Relaxed surfaces of KRuIr3As4 (Pma2)

Miller indices refer to the conventional cell with roughly a = 14.2 Å, b = 5.6 Å, c = 5.6 Å. A slab's termination, or an adsorbate's site, needn't be the most stable one. Unless it was free, the lattice is the bulk crystal's, which may come from another functional.

A (100) slab (16 As, 12 Ir, 4 K and 4 Ru atoms), relaxed in r2SCAN:
36
Lattice="7.9651 0 0 0.0018 7.9651 0 0 0 29.5058" pbc="T T F"
K 2.011 7.947 8.196
As 3.986 2.018 9.871
As 7.931 1.969 9.879
As 3.986 5.911 9.879
As 7.931 5.959 9.871
Ir 1.979 1.977 11.26
Ir 5.955 1.972 11.279
Ru 3.963 3.961 11.281
Ir 7.953 3.968 11.279
Ir 1.973 5.955 11.26
Ir 5.963 5.96 11.279
Ru 7.947 7.943 11.262
Ir 3.971 7.951 11.261
As 1.952 7.948 12.646
As 1.998 3.966 12.662
As 5.934 3.966 12.664
As 5.985 7.948 12.661
K 7.948 2.027 14.753
K 3.967 6.009 14.753
As 2.001 3.966 16.845
As 1.952 7.948 16.842
As 5.981 7.948 16.844
As 5.934 3.966 16.859
Ir 1.979 1.978 18.227
Ir 5.955 1.972 18.245
Ru 3.963 3.961 18.244
Ir 7.952 3.969 18.245
Ir 1.973 5.954 18.227
Ir 5.963 5.96 18.245
Ru 7.947 7.944 18.225
Ir 3.971 7.951 18.227
As 0.003 1.929 19.627
As 3.948 1.977 19.635
As 0.005 6.001 19.635
As 3.949 5.951 19.627
K 5.993 3.965 21.309

A (100) slab (8 As, 6 Ir, 2 K and 2 Ru atoms), relaxed in r2SCAN with the first 7 atoms held:
18
Lattice="5.6316 0 0 0 5.6328 0 0 0 27.4138" pbc="T T F"
K 1.446 1.42 12.661
As 4.242 1.366 14.761
As 1.392 4.217 14.753
Ir 0 2.798 16.147
Ir 2.816 2.796 16.147
Ru 0 5.602 16.147
Ir 2.816 5.605 16.147
As 1.397 1.371 7.819
As 4.239 4.213 7.816
Ir 0 2.792 9.222
Ir 2.819 2.793 9.224
Ru 0.001 5.608 9.213
Ir 2.818 5.606 9.222
As 4.243 1.364 10.613
As 1.39 4.218 10.613
As 1.387 1.364 17.532
As 4.242 4.219 17.538
K 4.2 1.406 19.126
